Relaxed surfaces of Ba2SrWO6 (Fm-3m)

Miller indices refer to the conventional cell with roughly a = 8.6 Å. A slab's termination, or an adsorbate's site, needn't be the most stable one. Unless it was free, the lattice is the bulk crystal's, which may come from another functional.

A (100) slab (12 Ba, 36 O, 6 Sr and 6 W atoms), relaxed in r2SCAN with the first 24 atoms held:
60
Lattice="8.611 0 0 0 8.611 0 0 0 28.7166" pbc="T T F"
Ba 2.153 2.153 12.206
Ba 6.458 2.153 12.206
Ba 2.153 6.458 12.206
Ba 6.458 6.458 12.206
O 4.306 0 12.437
O 0 4.306 12.437
Sr 0 0 14.358
O 2.385 0 14.358
W 4.306 0 14.358
O 6.226 0 14.358
O 4.306 1.921 14.358
O 0 2.385 14.358
W 0 4.306 14.358
O 1.921 4.306 14.358
Sr 4.306 4.306 14.358
O 6.69 4.306 14.358
O 0 6.226 14.358
O 4.306 6.69 14.358
O 4.306 0 16.279
O 0 4.306 16.279
Ba 2.153 2.153 16.511
Ba 6.458 2.153 16.511
Ba 2.153 6.458 16.511
Ba 6.458 6.458 16.511
O 0.265 0 8.217
O 4.041 4.306 8.217
Ba 2.153 2.153 8.426
Ba 2.153 6.458 8.426
O 2.174 0 9.895
O 2.131 4.306 9.895
W 0.065 0 10.049
W 4.24 4.306 10.049
Sr 4.52 0 10.091
O 0.19 1.935 10.12
O 4.116 2.371 10.12
Sr 8.396 4.306 10.091
O 4.116 6.24 10.12
O 0.19 6.676 10.12
O 6.853 0 10.412
O 6.064 4.306 10.412
O 0.431 0 11.955
O 3.875 4.306 11.955
O 0.431 0 16.762
O 3.875 4.306 16.762
O 6.853 0 18.305
O 6.064 4.306 18.305
Sr 4.52 0 18.626
O 0.19 1.935 18.597
O 4.116 2.371 18.597
Sr 8.396 4.306 18.626
O 4.116 6.24 18.597
O 0.19 6.676 18.597
W 0.065 0 18.668
W 4.24 4.306 18.668
O 2.174 0 18.821
O 2.131 4.306 18.821
Ba 2.153 2.153 20.291
Ba 2.153 6.458 20.291
O 0.265 0 20.499
O 4.041 4.306 20.499

A (100) slab (6 Ba, 18 O, 3 Sr and 3 W atoms), relaxed in r2SCAN with the first 10 atoms held:
30
Lattice="6.0889 0 0 0 6.0889 0 0 0 26.7956" pbc="T T F"
W 0 0 12.206
O 1.358 1.358 12.206
O 4.731 1.358 12.206
Sr 3.044 3.044 12.206
O 1.358 4.731 12.206
O 4.731 4.731 12.206
O 0 0 14.126
Ba 3.044 0 14.358
Ba 0 3.044 14.358
O 3.044 3.044 14.59
Sr 0 0 7.661
O 1.722 1.722 7.957
O 4.367 1.722 7.957
O 1.722 4.367 7.957
O 4.367 4.367 7.957
W 3.044 3.044 8.162
O 3.044 3.044 9.949
Ba 3.044 0 9.973
Ba 0 3.044 9.973
O 0 0 10.223
O 1.686 1.686 16.509
O 4.402 1.686 16.509
W 3.044 3.044 16.532
O 1.686 4.402 16.509
O 4.402 4.402 16.509
Sr 0 0 16.573
O 3.044 3.044 18.446
Ba 3.044 0 18.454
Ba 0 3.044 18.454
O 0 0 18.907

A (111) slab (12 Ba, 36 O, 6 Sr and 6 W atoms), relaxed in r2SCAN with the first 22 atoms held:
60
Lattice="6.0889 0 0 0 10.5463 0 0 0 30.7148" pbc="T T F"
Sr 0 3.515 12.872
Sr 3.044 8.789 12.872
Ba 3.044 1.758 14.114
Ba 0 7.031 14.114
O 0 1.568 14.248
O 1.686 4.489 14.248
O 4.403 4.489 14.248
O 3.044 6.842 14.248
O 1.358 9.762 14.248
O 4.731 9.762 14.248
W 0 0 15.357
W 3.044 5.273 15.357
O 1.358 0.784 16.466
O 4.731 0.784 16.466
O 3.044 3.705 16.466
O 1.686 6.057 16.466
O 4.403 6.057 16.466
O 0 8.978 16.466
Ba 0 3.515 16.6
Ba 3.044 8.789 16.6
Sr 3.044 1.758 17.843
Sr 0 7.031 17.843
Sr 0 0.015 7.993
O 1.631 1.14 9.067
O 4.458 1.14 9.067
O 1.402 6.333 9.286
O 4.687 6.333 9.286
O 0 8.741 9.34
Ba 0 3.581 9.413
O 3.044 3.462 9.533
Ba 3.044 8.477 9.49
W 3.044 1.769 10.273
W 0 6.994 10.283
O 3.044 0.013 11.173
O 0 5.364 11.364
O 1.66 2.326 11.517
O 4.429 2.326 11.517
Ba 3.044 5.303 11.495
O 1.348 7.764 11.531
O 4.741 7.764 11.531
Ba 0 10.503 11.684
Ba 0 0.043 19.03
O 1.348 2.782 19.184
O 4.741 2.782 19.184
Ba 3.044 5.244 19.219
O 1.66 8.22 19.197
O 4.429 8.22 19.197
O 0 5.182 19.35
O 3.044 10.534 19.541
W 0 3.552 20.432
W 3.044 8.777 20.442
Ba 3.044 2.069 21.225
O 3.044 7.084 21.182
Ba 0 6.965 21.301
O 0 1.806 21.375
O 1.402 4.214 21.429
O 4.687 4.214 21.429
O 1.631 9.406 21.647
O 4.458 9.406 21.647
Sr 0 10.531 22.722

A (110) slab (8 Ba, 24 O, 4 Sr and 4 W atoms), relaxed in r2SCAN with the first 16 atoms held:
40
Lattice="6.0889 0 0 0 8.611 0 0 0 27.65" pbc="T T F"
Sr 0 0 12.303
Ba 3.044 2.153 12.303
O 0 2.385 12.303
W 0 4.306 12.303
O 0 6.226 12.303
Ba 3.044 6.458 12.303
O 1.358 4.306 13.661
O 4.731 4.306 13.661
O 1.686 0 13.989
O 4.403 0 13.989
W 3.044 0 15.347
O 3.044 1.921 15.347
Ba 0 2.153 15.347
Sr 3.044 4.306 15.347
Ba 0 6.458 15.347
O 3.044 6.69 15.347
O 1.569 0 8.103
O 4.52 0 8.103
W 3.044 0 9.166
Sr 3.044 4.306 9.283
O 3.044 1.938 9.405
O 3.044 6.673 9.405
Ba 0 1.798 9.462
Ba 0 6.814 9.462
O 1.687 0 10.717
O 4.402 0 10.717
O 1.351 4.306 10.878
O 4.738 4.306 10.878
O 1.694 0 16.772
O 4.395 0 16.772
O 1.358 4.306 16.933
O 4.731 4.306 16.933
O 0 2.368 18.245
Ba 3.044 2.508 18.188
Ba 3.044 6.103 18.188
O 0 6.243 18.245
Sr 0 0 18.367
W 0 4.306 18.484
O 1.475 4.306 19.547
O 4.613 4.306 19.547

A (210) slab (12 Ba, 36 O, 6 Sr and 6 W atoms), relaxed in r2SCAN with the first 24 atoms held:
60
Lattice="8.611 0 0 -4.3055 9.6274 0 0 0 27.3529" pbc="T T F"
O 0 5.569 11.647
Ba 2.153 0.963 11.751
Ba 6.458 0.963 11.751
O 4.306 5.984 11.855
O 0 2.992 12.506
O -2.385 7.702 12.714
Sr 0 7.702 12.714
O 2.385 7.702 12.714
W 4.306 7.702 12.714
O 4.306 2.785 12.921
O 4.306 9.42 13.573
Ba -2.153 4.814 13.676
Ba 2.153 4.814 13.676
O 4.306 0.207 13.78
O 4.306 6.843 14.432
Sr 0 1.925 14.639
O 2.385 1.925 14.639
W 4.306 1.925 14.639
O 6.226 1.925 14.639
O 0 6.636 14.847
O 4.306 3.644 15.498
Ba -2.153 8.665 15.602
Ba 2.153 8.665 15.602
O 0 4.058 15.706
Ba 6.308 3.23 8.211
O 6.171 0.158 8.327
O 2.649 0.018 8.536
O 0.25 7.713 8.689
Sr 0.065 0.067 8.786
O 4.843 5.181 8.782
W 0.115 9.517 9.03
O -0.222 4.641 9.106
O 4.55 1.759 9.518
Ba 2.145 6.31 9.737
Ba -2.077 6.58 9.947
O -0.153 2.029 9.976
Sr 4.244 3.833 10.71
W -0.038 3.807 10.774
O 1.863 3.846 10.815
O 0.065 9.185 10.831
O 4.348 8.589 10.897
O 6.64 3.809 10.963
O 1.971 5.818 16.39
O -0.065 0.443 16.522
O 4.263 1.039 16.456
O -1.863 5.781 16.538
W 0.038 5.821 16.579
Sr 4.367 5.794 16.643
Ba 2.077 3.048 17.406
O 0.153 7.598 17.376
Ba 6.466 3.317 17.616
O 4.061 7.869 17.835
O 0.222 4.986 18.247
W 8.496 0.111 18.323
O 3.768 4.446 18.571
Sr -0.065 9.56 18.567
O -0.25 1.914 18.664
O -2.649 9.609 18.817
O 2.44 9.47 19.026
Ba 2.303 6.397 19.142
